Relaxed structures from a DFT study of Cu on Ge's site at the 30° Shockley partial in Ge (Fd-3m)

They can include metastable forms and reference structures, such as a clean host or a free molecule. Learned potentials proposed many of the starting structures, and made any amorphous part.

The defect in the perfect supercell (CuGe575, charge -2, net moment 1 μB), relaxed in r2SCAN:
576
Lattice="20.8635 -19.6703 0 20.8635 19.6703 0 0 0 16.0607" pbc="T T T"
Ge 20.864 -17.213 0
Ge 23.18 -16.392 0.001
Ge 16.228 -13.934 0.001
Ge 23.182 -13.934 0.001
Ge 18.546 -13.113 0
Ge 25.498 -13.114 0
Ge 11.59 -10.657 0
Ge 18.547 -10.654 0.001
Ge 25.502 -10.655 0.003
Ge 13.908 -9.835 0
Ge 20.865 -9.835 0
Ge 13.91 -7.376 0
Ge 20.867 -7.376 0
Ge 27.829 -7.374 0.01
Ge 9.271 -6.556 -0.001
Ge 16.227 -6.556 0
Ge 23.186 -6.559 0
Ge 9.273 -4.097 -0.001
Ge 16.229 -4.097 0
Ge 23.191 -4.1 0.001
Ge 4.633 -3.279 0
Ge 11.591 -3.276 0
Ge 18.548 -3.277 0
Ge 25.512 -3.286 -0.002
Ge 4.636 -0.821 0
Ge 11.592 -0.817 -0.001
Ge 18.547 -0.818 -0.001
Ge 25.508 -0.826 0
Ge 32.459 -0.84 0.006
Ge 39.409 -0.823 -0.001
Ge -0.003 -0.001 0.001
Ge 6.953 0.001 0
Ge 13.909 0.006 -0.001
Ge 20.866 0.001 0
Ge 27.829 -0.01 -0.002
Ge 6.955 2.459 0
Ge 20.863 2.461 -0.001
Ge 27.821 2.45 0
Ge 34.774 2.454 0.002
Ge 9.273 3.284 0
Ge 23.182 3.279 -0.001
Ge 30.139 3.273 0
Ge 37.091 3.278 0
Ge 23.178 5.738 -0.002
Ge 30.136 5.732 0
Ge 11.59 6.575 -0.001
Ge 25.497 6.556 -0.001
Ge 32.454 6.554 0
Ge 25.495 9.015 -0.002
Ge 27.814 9.835 -0.001
Ge 27.816 12.294 -0.001
Ge 16.157 13.104 -0.001
Ge 23.178 15.571 -0.002
Ge 18.535 16.388 0.001
Ge 19.702 -16.394 2.008
Ge 19.704 -13.935 2.008
Ge 26.662 -13.93 2.007
Ge 15.067 -13.114 2.008
Ge 22.021 -13.114 2.008
Ge 15.068 -10.655 2.008
Ge 22.023 -10.655 2.009
Ge 28.984 -10.647 2.003
Ge 10.43 -9.836 2.007
Ge 17.386 -9.835 2.008
Ge 24.34 -9.835 2.008
Ge 31.302 -9.822 1.996
Ge 10.432 -7.377 2.006
Ge 17.387 -7.376 2.008
Ge 24.338 -7.376 2.013
Ge 31.301 -7.359 1.993
Ge 12.749 -6.556 2.007
Ge 19.705 -6.557 2.008
Ge 26.655 -6.563 2.008
Ge 33.636 -6.573 2.002
Ge 5.794 -4.099 2.007
Ge 12.751 -4.097 2.007
Ge 19.709 -4.098 2.007
Ge 26.673 -4.104 2.007
Ge 33.602 -4.111 1.999
Ge 8.113 -3.278 2.007
Ge 15.069 -3.276 2.007
Ge 22.028 -3.28 2.007
Ge 29 -3.296 1.991
Ge 35.924 -3.291 1.996
Ge 1.159 -0.821 2.007
Ge 8.114 -0.819 2.007
Ge 15.069 -0.816 2.006
Ge 22.027 -0.821 2.007
Ge 28.986 -0.834 2.007
Ge 35.929 -0.831 2.004
Ge 3.476 0 2.008
Ge 10.432 0.003 2.008
Ge 17.388 0.004 2.006
Ge 24.347 -0.004 2.006
Ge 31.301 -0.003 2.006
Ge 38.245 -0.005 2.006
Ge 3.479 2.459 2.008
Ge 10.433 2.462 2.007
Ge 17.384 2.464 2.004
Ge 24.342 2.456 2.007
Ge 31.295 2.455 2.01
Ge 38.249 2.454 2.008
Ge 5.796 3.281 2.007
Ge 12.75 3.285 2.007
Ge 19.703 3.283 2.006
Ge 26.662 3.274 2.007
Ge 33.614 3.277 2.008
Ge 12.748 5.745 2.003
Ge 19.698 5.743 2.003
Ge 26.658 5.734 2.007
Ge 33.613 5.735 2.009
Ge 8.115 6.564 2.006
Ge 15.064 6.572 2.005
Ge 22.018 6.559 2.006
Ge 28.976 6.555 2.007
Ge 15.047 9.034 1.984
Ge 22.015 9.019 2.003
Ge 28.975 9.014 2.006
Ge 17.368 9.849 2.001
Ge 24.335 9.835 2.006
Ge 17.373 12.309 1.988
Ge 24.336 12.294 2.004
Ge 19.696 13.113 2.008
Ge 26.655 13.113 2.006
Ge 19.702 15.572 2.005
Ge 22.02 16.39 2.008
Ge 20.863 -17.214 4.015
Ge 23.181 -16.392 4.015
Ge 16.226 -13.936 4.016
Ge 23.183 -13.933 4.015
Ge 18.543 -13.114 4.016
Ge 25.501 -13.111 4.015
Ge 11.589 -10.656 4.015
Ge 18.544 -10.655 4.016
Ge 25.504 -10.652 4.015
Ge 13.907 -9.835 4.015
Ge 20.862 -9.835 4.016
Ge 27.822 -9.833 4.012
Ge 13.908 -7.376 4.015
Ge 20.861 -7.376 4.018
Ge 27.821 -7.373 4.016
Ge 9.273 -6.557 4.014
Ge 16.226 -6.556 4.015
Ge 23.178 -6.558 4.019
Ge 30.143 -6.563 4.008
Ge 9.273 -4.098 4.014
Ge 16.229 -4.097 4.015
Ge 23.188 -4.099 4.016
Ge 30.142 -4.103 4.015
Ge 37.083 -4.1 4.009
Ge 4.636 -3.278 4.015
Ge 11.591 -3.277 4.015
Ge 18.548 -3.278 4.015
Ge 25.509 -3.283 4.013
Ge 32.462 -3.284 4.011
Ge 4.638 -0.819 4.015
Ge 11.592 -0.818 4.015
Ge 18.548 -0.819 4.013
Ge 25.505 -0.824 4.016
Ge 32.453 -0.826 4.017
Ge 39.406 -0.824 4.014
Ge 6.955 0.002 4.015
Ge 13.91 0.004 4.015
Ge 20.867 0.001 4.015
Ge 27.825 -0.009 4.013
Ge 34.772 -0.006 4.013
Ge 6.957 2.461 4.015
Ge 13.909 2.463 4.014
Ge 20.863 2.46 4.013
Ge 27.82 2.452 4.016
Ge 34.771 2.452 4.016
Ge 9.274 3.284 4.015
Ge 16.228 3.282 4.014
Ge 23.183 3.278 4.014
Ge 30.136 3.278 4.017
Ge 37.089 3.275 4.015
Ge 9.275 5.743 4.013
Ge 16.223 5.741 4.01
Ge 23.179 5.737 4.013
Ge 30.134 5.736 4.016
Ge 11.593 6.567 4.013
Ge 18.54 6.564 4.012
Ge 25.498 6.555 4.015
Ge 32.453 6.556 4.016
Ge 11.589 9.026 4.008
Ge 18.534 9.024 4.006
Ge 25.497 9.014 4.013
Ge 13.91 9.844 4.007
Ge 20.856 9.838 4.012
Ge 27.815 9.834 4.014
Ge 13.899 12.302 4.02
Ge 20.864 12.297 4.012
Ge 27.818 12.293 4.013
Ge 16.221 13.11 4.008
Ge 23.182 13.113 4.015
Ge 23.181 15.572 4.015
Ge 18.539 16.387 4.013
Ge 20.86 19.668 4.015
Ge 19.702 -16.394 6.023
Ge 19.704 -13.935 6.023
Ge 26.662 -13.93 6.023
Ge 15.066 -13.115 6.023
Ge 22.022 -13.113 6.023
Ge 15.066 -10.656 6.023
Ge 22.024 -10.655 6.023
Ge 28.981 -10.648 6.023
Ge 10.43 -9.835 6.023
Ge 17.384 -9.835 6.023
Ge 24.342 -9.835 6.024
Ge 10.431 -7.377 6.023
Ge 17.383 -7.376 6.024
Ge 24.343 -7.375 6.025
Ge 31.295 -7.371 6.025
Ge 12.749 -6.556 6.023
Ge 19.7 -6.556 6.024
Ge 26.663 -6.56 6.025
Ge 33.618 -6.56 6.022
Ge 5.797 -4.098 6.022
Ge 12.751 -4.097 6.022
Ge 19.708 -4.097 6.023
Ge 26.666 -4.101 6.025
Ge 33.609 -4.101 6.026
Ge 8.114 -3.277 6.022
Ge 15.069 -3.277 6.023
Ge 22.028 -3.279 6.024
Ge 28.987 -3.287 6.026
Ge 35.931 -3.286 6.023
Ge 1.158 -0.821 6.022
Ge 8.116 -0.818 6.022
Ge 15.07 -0.818 6.022
Ge 22.026 -0.82 6.023
Ge 28.981 -0.827 6.025
Ge 35.928 -0.827 6.023
Ge 3.476 0 6.023
Ge 10.433 0.003 6.022
Ge 17.389 0 6.022
Ge 24.346 -0.003 6.024
Ge 31.299 -0.004 6.025
Ge 38.246 -0.005 6.023
Ge 3.479 2.459 6.023
Ge 10.433 2.462 6.022
Ge 17.387 2.458 6.021
Ge 24.342 2.456 6.023
Ge 31.294 2.454 6.024
Ge 38.248 2.454 6.023
Ge 5.796 3.281 6.023
Ge 12.751 3.285 6.022
Ge 19.704 3.281 6.021
Ge 26.661 3.273 6.024
Ge 33.613 3.275 6.023
Ge 12.748 5.744 6.022
Ge 19.7 5.741 6.02
Ge 26.657 5.733 6.023
Ge 33.612 5.734 6.023
Ge 8.117 6.563 6.023
Ge 15.068 6.561 6.02
Ge 22.02 6.558 6.021
Ge 28.975 6.557 6.024
Ge 15.061 9.019 6.017
Ge 22.017 9.017 6.02
Ge 28.974 9.015 6.023
Ge 10.437 9.84 6.023
Ge 17.38 9.84 6.019
Ge 24.337 9.835 6.021
Ge 17.382 12.3 6.018
Ge 24.345 12.294 6.021
Ge 19.703 13.112 6.02
Ge 26.662 13.113 6.022
Ge 19.701 15.572 6.022
Ge 22.019 16.39 6.022
Ge 20.863 -17.214 8.03
Ge 23.181 -16.392 8.03
Ge 16.226 -13.936 8.03
Ge 23.183 -13.933 8.03
Ge 18.544 -13.114 8.03
Ge 25.501 -13.111 8.031
Ge 11.589 -10.656 8.031
Ge 18.545 -10.655 8.03
Ge 25.504 -10.652 8.031
Ge 13.907 -9.835 8.031
Ge 20.862 -9.835 8.03
Ge 27.823 -9.833 8.034
Ge 13.908 -7.376 8.031
Ge 20.862 -7.376 8.03
Ge 27.823 -7.373 8.035
Ge 9.272 -6.557 8.031
Ge 16.225 -6.555 8.032
Ge 23.18 -6.558 8.031
Ge 30.146 -6.565 8.045
Ge 9.273 -4.098 8.03
Ge 16.229 -4.096 8.031
Ge 23.189 -4.099 8.033
Ge 30.144 -4.105 8.037
Ge 37.083 -4.101 8.036
Ge 4.636 -3.278 8.029
Ge 11.591 -3.277 8.03
Ge 18.548 -3.277 8.032
Ge 25.511 -3.284 8.037
Ge 32.464 -3.287 8.043
Ge 4.638 -0.819 8.03
Ge 11.592 -0.818 8.03
Ge 18.547 -0.818 8.031
Ge 25.506 -0.824 8.033
Ge 32.454 -0.828 8.034
Ge 39.406 -0.824 8.032
Ge 6.955 0.002 8.03
Ge 13.91 0.003 8.03
Ge 20.866 0.001 8.031
Ge 27.826 -0.009 8.037
Ge 34.773 -0.007 8.034
Ge 6.957 2.461 8.03
Ge 13.909 2.462 8.03
Ge 20.863 2.461 8.031
Ge 27.82 2.451 8.033
Ge 34.771 2.452 8.031
Ge 9.274 3.284 8.03
Ge 16.229 3.28 8.027
Ge 23.182 3.278 8.031
Ge 30.137 3.275 8.033
Ge 37.089 3.275 8.031
Ge 9.275 5.743 8.032
Ge 16.224 5.738 8.028
Ge 23.178 5.738 8.031
Ge 30.134 5.735 8.031
Ge 11.593 6.567 8.031
Ge 18.541 6.562 8.028
Ge 25.498 6.555 8.031
Ge 32.453 6.556 8.031
Ge 11.59 9.026 8.037
Ge 18.537 9.022 8.03
Ge 25.496 9.015 8.03
Ge 13.912 9.841 8.027
Ge 20.857 9.838 8.028
Ge 27.815 9.835 8.031
Ge 13.901 12.3 8.021
Ge 20.867 12.296 8.026
Ge 27.818 12.294 8.031
Ge 16.224 13.109 8.028
Ge 23.184 13.113 8.026
Ge 23.182 15.572 8.029
Ge 18.539 16.387 8.031
Ge 20.86 19.668 8.03
Ge 19.702 -16.394 10.038
Ge 19.704 -13.935 10.037
Ge 26.662 -13.93 10.039
Ge 15.067 -13.114 10.038
Ge 22.021 -13.114 10.038
Ge 15.068 -10.655 10.038
Ge 22.023 -10.655 10.037
Ge 28.985 -10.647 10.043
Ge 10.43 -9.836 10.039
Ge 17.386 -9.834 10.038
Ge 24.34 -9.835 10.039
Ge 10.431 -7.377 10.039
Ge 17.387 -7.375 10.038
Ge 24.342 -7.376 10.037
Ge 12.749 -6.556 10.039
Ge 19.705 -6.557 10.039
Ge 26.661 -6.564 10.045
Ge 33.649 -6.582 10.043
Ge 5.794 -4.098 10.038
Ge 12.751 -4.097 10.038
Ge 19.709 -4.098 10.039
Ge 26.676 -4.105 10.044
Ge 8.112 -3.278 10.038
Ge 15.069 -3.276 10.039
Ge 22.028 -3.279 10.04
Ge 1.16 -0.821 10.037
Ge 8.114 -0.819 10.038
Ge 15.069 -0.816 10.038
Ge 22.026 -0.82 10.039
Ge 28.988 -0.836 10.044
Ge 35.929 -0.832 10.042
Ge 3.477 0 10.037
Ge 10.432 0.003 10.037
Ge 17.387 0.004 10.039
Ge 24.346 -0.003 10.041
Ge 31.304 -0.009 10.047
Ge 38.245 -0.005 10.04
Ge 3.479 2.459 10.038
Ge 10.433 2.461 10.038
Ge 17.384 2.464 10.039
Ge 24.342 2.456 10.039
Ge 31.297 2.452 10.04
Ge 38.249 2.454 10.038
Ge 5.796 3.281 10.038
Ge 12.75 3.285 10.037
Ge 19.703 3.284 10.038
Ge 26.661 3.274 10.04
Ge 33.614 3.276 10.039
Ge 12.748 5.744 10.041
Ge 19.698 5.743 10.039
Ge 26.657 5.734 10.039
Ge 33.613 5.735 10.038
Ge 8.116 6.564 10.04
Ge 15.067 6.566 10.033
Ge 22.018 6.56 10.038
Ge 28.976 6.555 10.039
Ge 15.053 9.023 10.046
Ge 22.015 9.019 10.039
Ge 28.975 9.014 10.039
Ge 17.372 9.846 10.034
Ge 24.335 9.835 10.037
Ge 17.384 12.307 10.043
Ge 24.337 12.295 10.039
Ge 19.703 13.112 10.03
Ge 26.655 13.113 10.038
Ge 19.703 15.572 10.039
Ge 22.02 16.391 10.036
Ge 31.303 -9.822 10.05
Ge 31.311 -7.361 10.058
Ge 33.606 -4.12 10.055
Ge 29.002 -3.298 10.06
Ge 35.925 -3.291 10.05
Ge 20.864 -17.213 12.045
Ge 23.18 -16.392 12.045
Ge 16.228 -13.934 12.045
Ge 23.183 -13.934 12.045
Ge 18.546 -13.113 12.046
Ge 25.499 -13.113 12.046
Ge 11.59 -10.657 12.046
Ge 18.547 -10.654 12.046
Ge 25.503 -10.654 12.044
Ge 13.908 -9.835 12.046
Ge 20.865 -9.835 12.046
Ge 13.909 -7.376 12.046
Ge 20.867 -7.376 12.046
Ge 27.839 -7.375 12.044
Ge 9.271 -6.556 12.046
Ge 16.227 -6.556 12.046
Ge 23.186 -6.559 12.048
Ge 9.273 -4.097 12.045
Ge 16.229 -4.097 12.046
Ge 23.191 -4.099 12.047
Ge 4.633 -3.279 12.045
Ge 11.591 -3.276 12.046
Ge 18.548 -3.277 12.046
Ge 4.636 -0.821 12.045
Ge 11.592 -0.817 12.046
Ge 18.547 -0.818 12.046
Ge 25.508 -0.826 12.047
Ge 32.463 -0.85 12.049
Ge 39.409 -0.824 12.046
Ge 6.954 0.001 12.045
Ge 13.909 0.006 12.046
Ge 20.866 0.001 12.046
Ge 27.821 2.45 12.047
Ge 6.955 2.459 12.046
Ge 13.908 2.465 12.046
Ge 20.862 2.461 12.046
Ge 34.773 2.454 12.045
Ge 9.273 3.284 12.045
Ge 16.225 3.29 12.046
Ge 23.182 3.279 12.046
Ge 30.139 3.273 12.048
Ge 37.091 3.278 12.046
Ge 9.275 5.742 12.048
Ge 23.178 5.738 12.046
Ge 30.136 5.732 12.046
Ge 16.216 5.751 12.048
Ge 11.59 6.577 12.045
Ge 18.536 6.569 12.044
Ge 25.497 6.556 12.046
Ge 32.454 6.554 12.046
Ge 18.527 9.029 12.048
Ge 25.495 9.015 12.045
Ge 20.849 9.84 12.044
Ge 27.814 9.835 12.046
Ge 13.901 9.913 12.028
Ge 20.85 12.3 12.048
Ge 27.816 12.294 12.046
Ge 16.164 13.096 12.022
Ge 23.172 13.112 12.046
Ge 23.178 15.571 12.046
Ge 18.533 16.387 12.043
Ge 20.861 19.669 12.044
Ge 27.818 -9.834 12.051
Ge 30.172 -6.598 12.106
Ge 30.179 -4.133 12.06
Ge 37.084 -4.111 12.061
Ge 25.512 -3.286 12.05
Ge 32.505 -3.315 12.105
Ge 27.829 -0.01 12.05
Ge 34.774 -0.004 12.05
Ge 11.597 9.036 12.065
Ge 13.812 12.379 12.143
Cu 33.602 -6.558 14.043
Ge 15.031 9.056 14.045
Ge 17.358 9.856 14.05
Ge 17.34 12.318 14.045
Ge 19.71 -16.384 14.053
Ge 19.71 -13.927 14.053
Ge 26.651 -13.947 14.053
Ge 15.068 -13.115 14.053
Ge 22.026 -13.109 14.053
Ge 15.068 -10.656 14.053
Ge 22.028 -10.652 14.054
Ge 28.968 -10.677 14.053
Ge 10.43 -9.836 14.053
Ge 17.386 -9.835 14.054
Ge 24.345 -9.833 14.054
Ge 31.255 -9.814 14.052
Ge 10.431 -7.376 14.053
Ge 17.388 -7.376 14.053
Ge 24.351 -7.374 14.054
Ge 31.453 -7.377 14.069
Ge 12.749 -6.556 14.053
Ge 19.706 -6.557 14.054
Ge 26.673 -6.566 14.055
Ge 33.684 -4.25 14.071
Ge 5.794 -4.098 14.053
Ge 12.751 -4.097 14.053
Ge 19.709 -4.098 14.053
Ge 26.679 -4.106 14.055
Ge 8.112 -3.277 14.053
Ge 15.069 -3.276 14.053
Ge 22.029 -3.28 14.054
Ge 29.004 -3.299 14.056
Ge 35.912 -3.253 14.052
Ge 1.155 -0.825 14.053
Ge 8.114 -0.818 14.053
Ge 15.069 -0.816 14.053
Ge 22.027 -0.821 14.053
Ge 28.99 -0.838 14.055
Ge 35.952 -0.807 14.054
Ge 3.471 -0.006 14.053
Ge 10.432 0.005 14.053
Ge 17.387 0.005 14.053
Ge 24.347 -0.004 14.054
Ge 31.309 -0.014 14.055
Ge 38.259 0.015 14.053
Ge 31.299 2.447 14.054
Ge 3.472 2.451 14.053
Ge 10.432 2.464 14.053
Ge 17.384 2.464 14.052
Ge 24.342 2.456 14.053
Ge 38.26 2.468 14.053
Ge 5.787 3.269 14.053
Ge 12.749 3.29 14.052
Ge 19.703 3.284 14.052
Ge 26.662 3.274 14.054
Ge 33.615 3.273 14.054
Ge 12.746 5.75 14.052
Ge 19.696 5.744 14.051
Ge 26.658 5.733 14.053
Ge 33.614 5.733 14.053
Ge 8.098 6.545 14.053
Ge 15.057 6.592 14.051
Ge 22.017 6.561 14.052
Ge 28.976 6.555 14.053
Ge 22.013 9.02 14.051
Ge 28.975 9.014 14.053
Ge 24.333 9.836 14.052
Ge 24.336 12.295 14.052
Ge 19.671 13.111 14.051
Ge 26.655 13.113 14.053
Ge 19.695 15.57 14.052
Ge 22.013 16.387 14.052
Ge 30.156 -6.597 16.01
Ge 37.085 -4.104 16.043
Ge 32.498 -3.299 16.013
Ge 11.591 9.034 16.039
Ge 13.798 12.392 15.966
Ge 27.817 -9.834 16.056
Ge 30.175 -4.131 16.054
Ge 34.773 -0.003 16.057
Ge 13.908 2.465 16.059
Ge 16.225 3.291 16.058
Ge 9.275 5.742 16.058
Ge 16.216 5.752 16.054
Ge 18.537 6.569 16.058
Ge 18.527 9.029 16.052
Ge 20.85 9.84 16.058
Ge 13.89 9.919 16.053
Ge 20.849 12.299 16.055
Ge 23.171 13.112 16.058
